Computed properties of CdTiTeO6 (P-31m)

CdTiTeO6 was built from CdTiTeO6 (P312; itself a constructed crystal) by rearranging the Ti and Te atoms into a pattern of space group P-31m.

Method
We optimised the atoms and lattice with plane-wave r2SCAN in VASP, keeping the symmetry. For comparison we relaxed it with the machine-learned potential SevenNet-l3i5.

Computing times, on virtual CPUs of a shared AMD EPYC server
Method | k-points | One run
r2SCAN (VASP) | 7×7×3 | not given
r2SCAN (GPAW) | 7×7×3 | 27 min on 8 CPUs
TM (VASP) | 7×7×3 | not given
HSE06 (VASP) | 4×4×2 | not given
SevenNet-l3i5 | n/a | 1.7 s on 1 CPU
One run is the wall time to compute the 18-atom cell from scratch, at fixed geometry with those k-points, plus any analysis of its bands, orbitals and charges, which differs between methods.

The density of states is a broadened average over interpolated bands, and can be 20% or more from the value at the Fermi level itself.

Structure
The crystal is trigonal (P-31m). Its primitive cell in fractional coordinates:
a, b, c = 5.253, 5.253, 9.705 Å; α, β, γ = 90°, 90°, 120°
O 0.383 0.0035 0.139
O 0.374 0.0035 0.641
O 0.0017 0.3848 0.139
O 0.0017 0.3758 0.641
O 0.6205 0.6222 0.139
O 0.6295 0.6312 0.641
O 0.0017 0.6222 0.361
O 0.0017 0.6312 0.859
O 0.6205 0.0035 0.361
O 0.6295 0.0035 0.859
O 0.383 0.3848 0.361
O 0.374 0.3758 0.859
Ti 0.3351 0.6701 0.25
Ti 0.6684 0.3368 0.25
Te 0.3351 0.6701 0.75
Te 0.6684 0.3368 0.75
Cd 0.0017 0.0035 0.0617
Cd 0.0017 0.0035 0.4383

Stability
At 0 K, SevenNet-l3i5 finds no imaginary vibration in a supercell of 72 atoms. In r2SCAN another ordering, of space group P-31c, lies 216 meV/atom lower.

Properties
Property | Method and value
Formation energy (eV/atom) | r2SCAN gives −1.755, SevenNet-l3i5 gives −1.578
Volume per atom (Å³) | r2SCAN gives 12.88, SevenNet-l3i5 gives 13.82
Bulk modulus (GPa) | SevenNet-l3i5 gives 59
Density of states within 0.4 eV of E_F (states/eV per atom) | r2SCAN gives 0.39

It has no band gap in r2SCAN, and the states at the Fermi level are mainly O p.